Relaxed structures: P-3m1 SrMg2Bi2(0001) on P3221 SiO2(10-10)

4 cells of SrMg2Bi2(0001) on 3 of SiO2(10-10), with [11-20] along [1-210]; the film is strained by +1.6% and −2.8% in the plane and +0.5% along its normal. The learned potential PET-MAD placed the film on the substrate, for up to three pairs of terminations. DFT then relaxed up to 6 Å on each side of the interface, with the rest of the substrate held and the rest of the film rigid, and the same atoms of each slab alone.

The interface (24 Bi, 24 Mg, 90 O, 45 Si and 12 Sr atoms), relaxed in r2SCAN+rVV10:
195
Lattice="4.874 0 0 0 16.1483 0 0 0 57.6" pbc="T T F"
O 4.473 4.505 6.749
O 4.473 9.888 6.749
O 4.473 15.271 6.749
Si 4.843 3.753 8
Si 4.843 9.136 8
Si 4.843 14.519 8
O 4.135 2.419 8.542
O 4.135 7.802 8.542
O 4.135 13.184 8.542
O 1.075 4.196 9.096
O 1.075 9.578 9.096
O 1.075 14.961 9.096
O 2.128 1.178 9.686
O 2.128 6.56 9.686
O 2.128 11.943 9.686
Si 3.595 1.794 9.932
Si 3.595 7.177 9.932
Si 3.595 12.559 9.932
Si 1.16 5.38 10.207
Si 1.16 10.763 10.207
Si 1.16 16.146 10.207
O 4.555 0.599 10.438
O 4.555 5.982 10.438
O 4.555 11.364 10.438
O 3.562 2.972 11.034
O 3.562 8.355 11.034
O 3.562 13.738 11.034
O 1.696 4.76 11.591
O 1.696 10.143 11.591
O 1.696 15.526 11.591
Si 2.619 3.579 12.194
Si 2.619 8.961 12.194
Si 2.619 14.344 12.194
O 1.676 2.396 12.759
O 1.676 7.778 12.759
O 1.676 13.161 12.759
O 3.544 4.193 13.359
O 3.544 9.575 13.359
O 3.544 14.958 13.359
O 4.529 1.19 13.927
O 4.529 6.573 13.927
O 4.529 11.956 13.927
Si 1.132 1.794 14.153
Si 1.132 7.177 14.153
Si 1.132 12.56 14.153
Si 3.569 0 14.453
Si 3.569 5.383 14.453
Si 3.569 10.765 14.453
O 2.092 0.604 14.679
O 2.092 5.987 14.679
O 2.092 11.37 14.679
O 1.107 2.984 15.248
O 1.107 8.367 15.248
O 1.107 13.75 15.248
O 4.112 4.779 15.846
O 4.112 10.161 15.846
O 4.112 15.544 15.846
Si 0.173 3.588 16.414
Si 0.173 8.971 16.414
Si 0.173 14.354 16.414
O 4.112 2.398 16.982
O 4.112 7.781 16.982
O 4.112 13.164 16.982
O 1.107 4.193 17.58
O 1.107 9.575 17.58
O 1.107 14.958 17.58
O 2.092 1.19 18.148
O 2.092 6.573 18.148
O 2.092 11.956 18.148
Si 3.569 1.794 18.374
Si 3.569 7.177 18.374
Si 3.569 12.56 18.374
Si 1.132 0 18.674
Si 1.132 5.383 18.674
Si 1.132 10.765 18.674
O 4.529 0.604 18.9
O 4.529 5.987 18.9
O 4.529 11.37 18.9
O 3.544 2.984 19.469
O 3.544 8.367 19.469
O 3.544 13.75 19.469
O 1.675 4.779 20.067
O 1.675 10.161 20.067
O 1.675 15.544 20.067
Si 2.61 3.588 20.635
Si 2.61 8.971 20.635
Si 2.61 14.354 20.635
O 1.675 2.398 21.203
O 1.675 7.781 21.203
O 1.675 13.164 21.203
O 3.544 4.193 21.801
O 3.544 9.575 21.801
O 3.544 14.958 21.801
O 4.529 1.19 22.369
O 4.529 6.573 22.369
O 4.529 11.956 22.369
Si 1.132 1.794 22.595
Si 1.132 7.177 22.595
Si 1.132 12.56 22.595
Si 3.568 0.005 22.878
Si 3.566 5.391 22.887
Si 3.574 10.759 22.902
O 2.092 0.605 23.114
O 2.084 5.976 23.102
O 2.092 11.36 23.109
O 1.119 8.335 23.74
O 1.143 13.762 23.685
O 1.022 2.929 23.753
O 4.122 4.806 24.274
O 4.122 10.117 24.279
O 4.122 15.528 24.252
Si 0.096 14.267 24.798
Si 4.842 3.488 24.85
Si 0.139 8.911 24.894
O 3.705 2.346 25.125
O 3.989 13.03 25.128
O 4.065 7.688 25.382
O 1.799 11.983 26.14
O 0.875 14.844 26.118
O 0.76 3.944 26.194
O 0.982 9.488 26.179
O 1.448 1.242 26.301
Si 3.006 1.755 26.467
Si 3.301 12.521 26.508
O 2.616 5.754 26.573
O 3.778 0.306 26.815
Si 3.674 6.976 26.788
Si 0.534 0.053 26.945
Si 0.927 10.92 27.004
O 4.146 11.154 26.988
Si 1.286 5.08 27.226
O 0.183 6.293 27.386
O 3.419 13.61 27.613
O 3.237 2.722 27.671
O 3.013 8.054 27.779
Mg 2.967 15.172 28.413
Mg 3.635 9.808 28.607
Mg 4.246 2.844 29.234
Mg 1.88 7.371 29.296
Bi 1.486 11.516 29.557
Bi 0.528 16.072 29.648
Bi 1.725 4.403 29.843
Bi 4.37 8.075 30.679
Sr 4.263 13.167 31.552
Sr 1.944 1.451 32.126
Sr 4.229 5.354 32.108
Sr 1.914 9.431 32.199
Bi 4.322 2.664 34.048
Bi 1.885 6.702 34.048
Bi 4.322 10.739 34.048
Bi 1.885 14.776 34.048
Mg 1.886 3.979 35.019
Mg 4.323 8.016 35.019
Mg 1.886 12.053 35.019
Mg 4.323 16.09 35.019
Mg 4.326 2.691 37.002
Mg 1.889 6.728 37.002
Mg 4.326 10.765 37.002
Mg 1.889 14.802 37.002
Bi 1.887 4.006 37.972
Bi 4.324 8.043 37.972
Bi 1.887 12.08 37.972
Bi 4.324 16.117 37.972
Sr 1.886 1.316 40.002
Sr 4.323 5.353 40.002
Sr 1.886 9.39 40.002
Sr 4.323 13.427 40.002
Bi 4.322 2.664 42.029
Bi 1.885 6.702 42.029
Bi 4.322 10.739 42.029
Bi 1.885 14.776 42.029
Mg 1.886 3.979 43
Mg 4.323 8.016 43
Mg 1.886 12.053 43
Mg 4.323 16.09 43
Mg 4.326 2.691 44.983
Mg 1.889 6.728 44.983
Mg 4.326 10.765 44.983
Mg 1.889 14.802 44.983
Bi 1.887 4.006 45.953
Bi 4.324 8.043 45.953
Bi 1.887 12.08 45.953
Bi 4.324 16.117 45.953
Sr 1.889 1.294 47.996
Sr 4.326 5.331 47.996
Sr 1.889 9.368 47.996
Sr 4.326 13.405 47.996
Bi 4.32 2.641 50.139
Bi 1.883 6.678 50.139
Bi 4.32 10.716 50.139
Bi 1.883 14.753 50.139
Mg 1.881 3.95 50.727
Mg 4.318 7.987 50.727
Mg 1.881 12.024 50.727
Mg 4.318 16.061 50.727

The strained slab of P-3m1 SrMg2Bi2(0001) alone (24 Bi, 24 Mg and 12 Sr atoms), relaxed in r2SCAN+rVV10:
60
Lattice="4.874 0 0 0 16.1483 0 0 0 34.56" pbc="T T F"
Mg 4.862 3.12 6.534
Mg 2.428 7.157 6.534
Mg 4.862 11.194 6.534
Mg 2.426 15.231 6.533
Bi 4.863 0.39 7.15
Bi 2.425 4.426 7.151
Bi 4.865 8.463 7.151
Bi 2.425 12.501 7.15
Sr 2.428 1.738 9.304
Sr 4.865 5.775 9.305
Sr 2.425 9.812 9.305
Sr 4.863 13.849 9.304
Bi 4.863 3.059 11.328
Bi 2.426 7.096 11.328
Bi 4.863 11.133 11.328
Bi 2.426 15.17 11.328
Mg 4.864 0.337 12.298
Mg 2.427 4.374 12.298
Mg 4.864 8.411 12.298
Mg 2.427 12.448 12.298
Mg 4.867 3.086 14.281
Mg 2.43 7.123 14.281
Mg 4.867 11.16 14.281
Mg 2.43 15.197 14.281
Bi 4.865 0.364 15.252
Bi 2.428 4.401 15.252
Bi 4.865 8.438 15.252
Bi 2.428 12.475 15.252
Sr 2.427 1.711 17.282
Sr 4.864 5.748 17.282
Sr 2.427 9.785 17.282
Sr 4.864 13.822 17.282
Bi 4.863 3.059 19.309
Bi 2.426 7.096 19.309
Bi 4.863 11.133 19.309
Bi 2.426 15.17 19.309
Mg 4.864 0.337 20.279
Mg 2.427 4.374 20.279
Mg 4.864 8.411 20.279
Mg 2.427 12.448 20.279
Mg 4.867 3.086 22.263
Mg 2.43 7.123 22.263
Mg 4.867 11.16 22.263
Mg 2.43 15.197 22.263
Bi 4.865 0.364 23.233
Bi 2.428 4.401 23.233
Bi 4.865 8.438 23.233
Bi 2.428 12.475 23.233
Sr 2.43 1.689 25.275
Sr 4.867 5.726 25.275
Sr 2.43 9.763 25.275
Sr 4.867 13.8 25.275
Bi 4.861 3.036 27.419
Bi 2.424 7.073 27.419
Bi 4.861 11.11 27.419
Bi 2.424 15.147 27.419
Mg 4.859 0.308 28.007
Mg 2.422 4.345 28.007
Mg 4.859 8.382 28.007
Mg 2.422 12.419 28.007

The interface (24 Bi, 24 Mg, 90 O, 45 Si and 12 Sr atoms), relaxed in r2SCAN+rVV10:
195
Lattice="4.874 0 0 0 16.1483 0 0 0 57.6" pbc="T T F"
O 0.984 3.945 7.191
O 0.984 9.328 7.191
O 0.984 14.711 7.191
O 2.753 0.761 7.429
O 2.753 6.143 7.429
O 2.753 11.526 7.429
Si 1.468 5.165 7.98
Si 1.468 10.547 7.98
Si 1.468 15.93 7.98
Si 3.839 1.584 8.198
Si 3.839 6.967 8.198
Si 3.839 12.349 8.198
O 0.406 1.032 8.286
O 0.406 6.415 8.286
O 0.406 11.797 8.286
O 3.558 2.802 9.142
O 3.558 8.185 9.142
O 3.558 13.568 9.142
O 1.97 4.863 9.544
O 1.97 10.246 9.544
O 1.97 15.629 9.544
Si 2.636 3.586 10.24
Si 2.636 8.969 10.24
Si 2.636 14.352 10.24
O 1.626 2.469 10.815
O 1.626 7.852 10.815
O 1.626 13.235 10.815
O 3.572 4.16 11.426
O 3.572 9.543 11.426
O 3.572 14.926 11.426
O 4.532 1.18 11.949
O 4.532 6.563 11.949
O 4.532 11.946 11.949
Si 1.129 1.802 12.194
Si 1.129 7.185 12.194
Si 1.129 12.568 12.194
Si 3.569 0 12.495
Si 3.569 5.383 12.495
Si 3.569 10.765 12.495
O 2.092 0.604 12.721
O 2.092 5.987 12.721
O 2.092 11.37 12.721
O 1.107 2.984 13.289
O 1.107 8.367 13.289
O 1.107 13.75 13.289
O 4.112 4.779 13.887
O 4.112 10.161 13.887
O 4.112 15.544 13.887
Si 0.173 3.588 14.455
Si 0.173 8.971 14.455
Si 0.173 14.354 14.455
O 4.112 2.398 15.024
O 4.112 7.781 15.024
O 4.112 13.164 15.024
O 1.107 4.193 15.622
O 1.107 9.575 15.622
O 1.107 14.958 15.622
O 2.092 1.19 16.19
O 2.092 6.573 16.19
O 2.092 11.956 16.19
Si 3.569 1.794 16.416
Si 3.569 7.177 16.416
Si 3.569 12.56 16.416
Si 1.132 0 16.716
Si 1.132 5.383 16.716
Si 1.132 10.765 16.716
O 4.529 0.604 16.942
O 4.529 5.987 16.942
O 4.529 11.37 16.942
O 3.544 2.984 17.51
O 3.544 8.367 17.51
O 3.544 13.75 17.51
O 1.675 4.779 18.108
O 1.675 10.161 18.108
O 1.675 15.544 18.108
Si 2.61 3.588 18.676
Si 2.61 8.971 18.676
Si 2.61 14.354 18.676
O 1.675 2.398 19.245
O 1.675 7.781 19.245
O 1.675 13.164 19.245
O 3.544 4.193 19.843
O 3.544 9.575 19.843
O 3.544 14.958 19.843
O 4.529 1.19 20.411
O 4.529 6.573 20.411
O 4.529 11.956 20.411
Si 1.132 1.794 20.637
Si 1.132 7.177 20.637
Si 1.132 12.56 20.637
Si 3.569 0 20.937
Si 3.569 5.383 20.937
Si 3.569 10.765 20.937
O 2.092 0.604 21.163
O 2.092 5.987 21.163
O 2.092 11.37 21.163
O 1.107 2.984 21.731
O 1.107 8.367 21.731
O 1.107 13.75 21.731
O 4.128 4.792 22.327
O 4.117 10.152 22.329
O 4.098 15.538 22.328
Si 0.154 3.576 22.889
Si 0.109 8.9 22.875
Si 0.174 14.363 22.899
O 4.045 2.416 23.432
O 4.035 7.686 23.355
O 4.143 13.152 23.465
O 1.062 4.119 24.107
O 1.069 15.015 24.074
O 0.961 9.382 24.156
O 2.201 11.637 24.346
O 2.013 1.301 24.624
O 2.126 6.443 24.574
Si 3.547 7.158 24.805
Si 3.514 12.476 24.783
Si 3.504 1.883 24.854
Si 1.068 0.092 25.132
Si 1.142 10.678 25.078
Si 1.119 5.338 25.154
O 4.449 0.666 25.363
O 4.553 6.024 25.392
O 4.619 11.437 25.413
O 3.436 8.427 25.802
O 3.059 13.573 25.842
O 3.523 3.092 25.94
O 1.611 4.757 26.615
O 1.693 10.248 26.575
O 1.651 15.701 26.551
Si 2.473 8.807 27.086
Si 2.22 14.172 27.145
Si 2.694 3.6 27.267
O 1.38 7.69 27.292
O 0.834 13.312 27.35
O 1.919 2.417 27.98
Mg 0.695 11.438 27.982
Mg 1.213 6.063 28.171
Mg 2.228 0.55 28.325
Mg 4.397 14.183 28.554
Bi 3.965 9.206 29.245
Bi 3.751 4.93 29.322
Bi 2.879 11.999 29.81
Bi 4.766 0.318 30.044
Sr 1.419 2.977 30.882
Sr 2.785 6.994 31.862
Sr 0.388 11.025 31.876
Sr 2.552 15.002 31.858
Bi 2.724 1.572 33.773
Bi 0.287 5.609 33.773
Bi 2.724 9.646 33.773
Bi 0.287 13.683 33.773
Mg 0.288 0.258 34.744
Mg 2.726 4.295 34.744
Mg 0.288 8.332 34.744
Mg 2.726 12.369 34.744
Mg 2.728 1.546 36.727
Mg 0.291 5.583 36.727
Mg 2.728 9.62 36.727
Mg 0.291 13.657 36.727
Bi 0.29 0.23 37.697
Bi 2.727 4.268 37.697
Bi 0.29 8.305 37.697
Bi 2.727 12.342 37.697
Sr 0.289 2.921 39.727
Sr 2.726 6.958 39.727
Sr 0.289 10.995 39.727
Sr 2.726 15.032 39.727
Bi 2.724 1.572 41.755
Bi 0.287 5.609 41.755
Bi 2.724 9.646 41.755
Bi 0.287 13.683 41.755
Mg 0.288 0.258 42.725
Mg 2.726 4.295 42.725
Mg 0.288 8.332 42.725
Mg 2.726 12.369 42.725
Mg 2.728 1.546 44.708
Mg 0.291 5.583 44.708
Mg 2.728 9.62 44.708
Mg 0.291 13.657 44.708
Bi 0.29 0.23 45.678
Bi 2.727 4.268 45.678
Bi 0.29 8.305 45.678
Bi 2.727 12.342 45.678
Sr 0.292 2.942 47.721
Sr 2.729 6.979 47.721
Sr 0.292 11.017 47.721
Sr 2.729 15.054 47.721
Bi 2.723 1.595 49.864
Bi 0.286 5.632 49.864
Bi 2.723 9.669 49.864
Bi 0.286 13.706 49.864
Mg 0.284 0.287 50.453
Mg 2.721 4.324 50.453
Mg 0.284 8.361 50.453
Mg 2.721 12.398 50.453
